Relaxed surfaces of BaCuAg (P-6m2)

Miller indices refer to the conventional cell with roughly a = 4.6 Å, c = 4.4 Å. A slab's termination, or an adsorbate's site, needn't be the most stable one. Unless it was free, the lattice is the bulk crystal's, which may come from another functional.

A (10-11) slab (5 Ag, 5 Ba and 5 Cu atoms), relaxed in r2SCAN with the first 3 atoms held:
15
Lattice="4.6021 0 0 2.3011 5.9833 0 0 0 28.6814" pbc="T T F"
Cu 4.602 1.453 13.845
Ba 2.301 4.002 14.341
Ag 2.301 0.568 14.836
Cu 2.301 0.827 8.238
Ba 4.602 3.353 8.412
Ag 2.301 5.884 8.904
Cu 2.301 4.052 10.813
Ba 2.301 0.641 11.4
Ag 4.602 3.192 11.837
Cu 4.602 4.813 16.847
Ba 4.602 1.377 17.291
Ag 2.301 3.933 17.837
Cu 2.301 2.116 19.749
Ba 4.602 4.649 20.259
Ag 4.602 1.262 20.588

A (11-22) slab (20 Ag, 20 Ba and 20 Cu atoms), relaxed in r2SCAN:
60
Lattice="6.4105 0 0 0 15.9423 0 0 0 31.8187" pbc="T T F"
Ba 0.131 0.015 7.971
Ag 3.27 14.629 8.072
Cu 3.339 1.239 8.223
Ag 1.598 2.658 9.494
Ba 4.787 4.006 9.507
Ba 4.778 11.943 9.531
Cu 1.576 13.299 9.522
Ag 1.507 10.709 9.688
Cu 1.546 5.203 9.837
Cu 6.29 1.345 11.028
Ag 6.276 6.694 11.108
Ba 3.074 7.965 11.121
Ag 6.297 14.612 11.065
Ba 3.113 15.936 11.128
Cu 6.284 9.3 11.15
Ag 4.649 2.666 12.678
Ba 1.438 3.98 12.725
Cu 4.624 5.322 12.655
Ag 4.622 10.629 12.692
Ba 1.436 11.966 12.726
Cu 4.649 13.281 12.683
Ba 6.217 0.006 14.303
Cu 3.028 1.329 14.336
Ag 2.99 6.639 14.288
Ba 6.186 7.97 14.303
Cu 2.984 9.293 14.286
Ag 3.02 14.617 14.334
Ag 1.356 2.651 15.909
Ba 4.561 3.986 15.909
Cu 1.356 5.312 15.909
Ag 1.356 10.626 15.909
Ba 4.561 11.954 15.909
Cu 1.356 13.29 15.909
Ba 2.905 0.006 17.516
Cu 6.095 1.329 17.483
Ag 6.132 6.639 17.531
Ba 2.937 7.97 17.515
Cu 6.138 9.293 17.533
Ag 6.102 14.617 17.484
Ag 4.473 2.666 19.141
Ba 1.274 3.98 19.094
Ag 4.5 10.629 19.127
Ba 1.276 11.966 19.092
Cu 4.474 13.281 19.136
Cu 4.498 5.322 19.164
Ag 2.847 6.694 20.71
Ba 6.048 7.965 20.698
Cu 2.838 9.3 20.669
Ba 6.009 15.936 20.691
Cu 2.833 1.345 20.79
Ag 2.825 14.612 20.754
Cu 1.166 5.203 21.982
Ag 1.205 10.709 22.131
Ag 1.114 2.658 22.325
Ba 4.336 4.006 22.311
Ba 4.345 11.943 22.288
Cu 1.136 13.299 22.297
Cu 5.783 1.239 23.596
Ag 5.853 14.629 23.747
Ba 2.581 0.015 23.848

A (10-12) slab (8 Ag, 8 Ba and 8 Cu atoms), relaxed in r2SCAN with the first 10 atoms held:
24
Lattice="4.6021 0 0 0 9.1353 0 0 0 30.7267" pbc="T T F"
Cu 0 5.588 12.443
Ag 2.301 4.429 13.092
Ba 2.301 7.838 13.741
Cu 2.301 2.111 14.39
Ag 0 0.952 15.039
Ba 0 4.36 15.688
Cu 0 7.768 16.337
Ag 2.301 6.609 16.986
Ba 2.301 0.882 17.635
Cu 2.301 4.291 18.284
Ba 0 0.226 8.02
Cu 0 3.357 8.868
Ag 2.301 2.275 9.215
Ba 2.301 5.622 9.91
Cu 2.301 9.01 10.349
Ag 0 7.878 11.058
Ba 0 2.155 11.831
Ag 0 3.13 18.934
Ba 0 6.564 19.558
Cu 0 0.812 20.219
Ag 2.301 8.779 20.864
Ba 2.301 3.078 21.5
Cu 2.301 6.416 21.981
Ag 0 5.47 22.604

A (0001) slab (4 Ag, 4 Ba and 4 Cu atoms), relaxed in r2SCAN with the first 6 atoms held:
12
Lattice="4.6021 0 0 -2.3011 3.9856 0 0 0 31.4192" pbc="T T F"
Ba 0 0 12.363
Ag 2.301 1.329 14.594
Cu 0 2.657 14.594
Ba 0 0 16.825
Ag 2.301 1.329 19.057
Cu 0 2.657 19.057
Ba 0 0 8.06
Cu 0 2.657 10.037
Ag 2.301 1.329 10.083
Ba 0 0 21.354
Cu 0 2.657 23.415
Ag 2.301 1.329 23.526
